Relaxed structures from a DFT study of gaseous W(C6H6); name: (benzene)tungsten

They can include metastable forms and fragments. An ion may have rearranged or come apart. Learned potentials proposed many of the starting structures.

The neutral form of W(C6H6) (6 C, 6 H and 1 W atoms, triplet), relaxed in ωB97X-D3(BJ):
13
pbc="F F F"
W 1.46 -0.098 -0.218
C -0.041 1.425 0.224
C -0.273 0.904 -1.091
C -0.397 -0.51 -1.29
C -0.29 -1.403 -0.174
C -0.059 -0.881 1.141
C 0.066 0.532 1.339
H 0.142 2.492 0.361
H -0.266 1.575 -1.951
H -0.485 -0.911 -2.301
H -0.297 -2.481 -0.338
H 0.111 -1.565 1.974
H 0.33 0.922 2.324

The cation of W(C6H6) (6 C, 6 H and 1 W atoms, charge +1, doublet), relaxed in ωB97X-D3(BJ):
13
pbc="F F F"
W 0.11 -0.526 -1.336
C -1.126 -0.815 0.399
C 0.212 -1.257 0.684
C 1.326 -0.384 0.431
C 1.102 0.93 -0.105
C -0.236 1.373 -0.388
C -1.35 0.5 -0.136
H -1.965 -1.505 0.518
H 0.387 -2.281 1.019
H 2.346 -0.748 0.574
H 1.952 1.563 -0.37
H -0.4 2.342 -0.865
H -2.358 0.807 -0.424

The anion of W(C6H6) (6 C, 6 H and 1 W atoms, charge -1, doublet), relaxed in ωB97X-D3(BJ):
13
pbc="F F F"
W 1.479 -0.096 -0.214
C -0.038 1.427 0.215
C -0.264 0.898 -1.099
C -0.384 -0.519 -1.291
C -0.279 -1.406 -0.169
C -0.054 -0.877 1.145
C 0.066 0.54 1.337
H 0.126 2.5 0.35
H -0.272 1.568 -1.964
H -0.484 -0.926 -2.302
H -0.299 -2.489 -0.326
H 0.098 -1.557 1.989
H 0.306 0.938 2.328
